Relaxed crystal structures

Mg3Ru2In5 (P4/mmm), relaxed in r2SCAN:
{"group": "P4/mmm", "cell": {"a": 4.728, "c": 9.675}, "sites": [["Mg", "1a", 0, 0, 0], ["Mg", "2e", 0, 0.5, 0.5], ["Ru", "2g", 0, 0, 0.3571], ["In", "1c", 0.5, 0.5, 0], ["In", "4i", 0, 0.5, 0.21]]}

Mg3Ru2In5 (R-3m), relaxed in r2SCAN:
{"group": "R-3m", "cell": {"a": 8.762, "c": 10.655}, "sites": [["In", "3a", 0, 0, 0], ["In", "3b", 0, 0, 0.5], ["In", "9d", 0.5, 0, 0.5], ["Mg", "9e", 0.5, 0, 0], ["Ru", "6c", 0, 0, 0.25]]}

Mg3Ru2In5 (P1), relaxed in r2SCAN:
{"group": "P1", "cell": {"a": 6.355, "b": 6.266, "c": 5.686, "alpha": 74, "beta": 77.48, "gamma": 96.72}, "sites": [["Ru", "1a", 0, 0, 0], ["Ru", "1a", 0.568, 0.5927, -0.0816], ["Mg", "1a", 0.1748, 0.6415, 0.2093], ["In", "1a", 0.7684, 0.2665, 0.2294], ["Mg", "1a", 0.3176, 0.1735, 0.1907], ["In", "1a", 0.6414, 0.6974, 0.3296], ["Mg", "1a", 0.7878, 0.3064, 0.719], ["In", "1a", 0.3966, 0.9579, 0.7157], ["In", "1a", 0.9449, 0.862, 0.5978], ["In", "1a", 0.2431, 0.4288, 0.7374]]}

Mg3Ru2In5 (C2/m), no spin, relaxed in r2SCAN:
{"group": "C2/m", "cell": {"a": 8.771, "b": 8.817, "c": 6.171, "beta": 91.08}, "sites": [["Mg", "2a", 0, 0, 0], ["Mg", "4e", 0.25, 0.25, 0], ["Ru", "4i", 0.2524, 0, 0.7429], ["In", "2b", 0, 0.5, 0], ["In", "2c", 0, 0, 0.5], ["In", "2d", 0, 0.5, 0.5], ["In", "4f", 0.25, 0.25, 0.5]]}

Mg3Ru2In5 (Cm), relaxed in r2SCAN:
{"group": "Cm", "cell": {"a": 8.716, "b": 8.76, "c": 6.178, "beta": 90.42}, "sites": [["Mg", "2a", 0, 0, 0], ["Mg", "4b", 0.2457, 0.2438, 0.477], ["Ru", "2a", 0.245, 0, 0.7396], ["Ru", "2a", 0.7445, 0, 0.2391], ["In", "2a", 0.4893, 0, 0.0003], ["In", "2a", 0.5009, 0, 0.5002], ["In", "2a", 0.9901, 0, 0.4987], ["In", "4b", 0.2449, 0.2555, 0.9776]]}

Mg3Ru2In5 (I4132), relaxed in r2SCAN:
{"group": "I4_132", "cell": {"a": 12.359}, "sites": [["Ru", "16e", -0.0008, -0.0008, -0.0008], ["In", "8a", 0.125, 0.125, 0.125], ["In", "8b", 0.875, 0.875, 0.875], ["Mg", "24g", 0.125, 0.1244, 0.3744], ["In", "24h", 0.125, 0.3717, 0.8783]]}

Mg2RuIn2 (Pn-3m), relaxed in r2SCAN:
{"group": "Pn-3m", "origin": 2, "cell": {"a": 6.164}, "sites": [["Ru", "2a", 0.25, 0.25, 0.25], ["Mg", "4b", 0, 0, 0], ["In", "4c", 0.5, 0.5, 0.5]]}

Mg3Ru2In5 (Pmm2), relaxed in r2SCAN:
{"group": "Pmm2", "cell": {"a": 4.53, "b": 4.533, "c": 10.483}, "sites": [["Mg", "1a", 0, 0, 0], ["Mg", "1b", 0, 0.5, 0.1956], ["Mg", "1c", 0.5, 0, 0.7682], ["Ru", "1a", 0, 0, 0.3217], ["Ru", "1d", 0.5, 0.5, 0.6362], ["In", "1b", 0, 0.5, 0.4761], ["In", "1b", 0, 0.5, 0.7704], ["In", "1c", 0.5, 0, 0.1926], ["In", "1c", 0.5, 0, 0.4844], ["In", "1d", 0.5, 0.5, 0.9684]]}

Mg3Ru2In5 (P21), relaxed in r2SCAN:
{"group": "P2_1", "cell": {"a": 7.32, "b": 7.295, "c": 7.341, "beta": 90.11}, "sites": [["Mg", "2a", 0.0362, 0, 0.4422], ["Mg", "2a", 0.1924, 0.5932, 0.888], ["Mg", "2a", 0.3138, 0.6574, 0.3842], ["Ru", "2a", 0.2078, 0.9524, 0.0503], ["Ru", "2a", 0.3039, 0.3095, 0.5633], ["In", "2a", 0.0478, 0.2132, 0.8168], ["In", "2a", 0.136, 0.3204, 0.2138], ["In", "2a", 0.35, 0.9311, 0.7034], ["In", "2a", 0.4361, 0.0518, 0.3246], ["In", "2a", 0.4552, 0.2597, 0.9396]]}

Mg3Ru2In5 (Pm), relaxed in r2SCAN:
{"group": "Pm", "cell": {"a": 6.491, "b": 4.393, "c": 7.144, "beta": 94.46}, "sites": [["Mg", "1a", 0, 0, 0], ["Mg", "1a", 0.2354, 0, 0.4907], ["Mg", "1b", 0.5736, 0.5, 0.354], ["Ru", "1a", 0.8257, 0, 0.3638], ["Ru", "1b", 0.7415, 0.5, 0.9872], ["In", "1a", 0.504, 0, 0.0931], ["In", "1a", 0.6512, 0, 0.7032], ["In", "1b", 0.0607, 0.5, 0.2571], ["In", "1b", 0.3482, 0.5, 0.8201], ["In", "1b", 0.9363, 0.5, 0.6462]]}

Mg3Ru2In5 (Cmme), relaxed in r2SCAN:
{"group": "Cmme", "cell": {"a": 8.738, "b": 8.761, "c": 12.333}, "sites": [["Mg", "4e", 0.25, 0.25, 0], ["Mg", "8m", 0, 0.0005, 0.249], ["Ru", "4g", 0, 0.25, 0.3752], ["Ru", "4g", 0, 0.25, 0.8755], ["In", "4c", 0, 0, 0], ["In", "4d", 0, 0, 0.5], ["In", "4f", 0.25, 0.25, 0.5], ["In", "8n", 0.2492, 0.25, 0.7521]]}

Mg3Ru2In5 (P21), relaxed in r2SCAN:
{"group": "P2_1", "cell": {"a": 6.451, "b": 7.578, "c": 10.028, "beta": 103.43}, "sites": [["Mg", "2a", 0.0125, 0, 0.0276], ["Mg", "2a", 0.0265, 0.3921, 0.5244], ["Mg", "2a", 0.3242, 0.8142, 0.7474], ["Ru", "2a", 0.2836, 0.112, 0.5774], ["Ru", "2a", 0.2892, 0.2696, 0.078], ["In", "2a", 0.1596, 0.2034, 0.8019], ["In", "2a", 0.1822, 0.1716, 0.3038], ["In", "2a", 0.3331, 0.5728, 0.2373], ["In", "2a", 0.4651, 0.867, 0.4569], ["In", "2a", 0.4843, 0.4959, 0.949]]}

Mg3Pd2In5 (R-3m), no spin, relaxed in r2SCAN:
{"group": "R-3m", "cell": {"a": 8.686, "c": 11.149}, "sites": [["In", "3a", 0, 0, 0], ["In", "3b", 0, 0, 0.5], ["In", "9d", 0.5, 0, 0.5], ["Mg", "9e", 0.5, 0, 0], ["Pd", "6c", 0, 0, 0.2545]]}

Mg3Ru2In5 (Cmcm), relaxed in r2SCAN:
{"group": "Cmcm", "cell": {"a": 6.847, "b": 18.799, "c": 13.588}, "sites": [["Mg", "4c", 0, 0.0698, 0.25], ["Mg", "4c", 0, 0.5734, 0.25], ["Mg", "8f", 0, 0.1551, 0.5716], ["Mg", "8f", 0, 0.3016, 0.0646], ["Ru", "4c", 0, 0.2193, 0.25], ["Ru", "4c", 0, 0.9274, 0.25], ["Ru", "8f", 0, 0.4251, 0.5455], ["In", "8g", 0.2462, 0.8211, 0.25], ["In", "16h", 0.2363, 0.4704, 0.1112], ["In", "16h", 0.2479, 0.3296, 0.6148]]}

Mg3TcRuIn5 (Cmcm), no spin, relaxed in r2SCAN:
{"group": "Cmcm", "cell": {"a": 7.176, "b": 18.368, "c": 13.515}, "sites": [["Mg", "4c", 0, 0.0674, 0.25], ["Mg", "4c", 0, 0.5758, 0.25], ["Mg", "8f", 0, 0.1685, 0.5765], ["Mg", "8f", 0, 0.3008, 0.0658], ["Ru", "4c", 0, 0.2129, 0.25], ["Ru", "4c", 0, 0.9196, 0.25], ["Tc", "8f", 0, 0.4396, 0.5395], ["In", "8g", 0.2499, 0.8132, 0.25], ["In", "16h", 0.2451, 0.4639, 0.1188], ["In", "16h", 0.2501, 0.334, 0.6097]]}

Mg3TcRuIn5 (R3m), no spin, relaxed in r2SCAN:
{"group": "R3m", "cell": {"a": 8.844, "c": 10.647}, "sites": [["In", "3a", 0, 0, 0], ["In", "3a", 0, 0, 0.4996], ["In", "9b", 0.4998, 0.5002, 0.4981], ["Mg", "9b", 0.4988, 0.5012, -0.0016], ["Ru", "3a", 0, 0, 0.246], ["Tc", "3a", 0, 0, 0.7528]]}
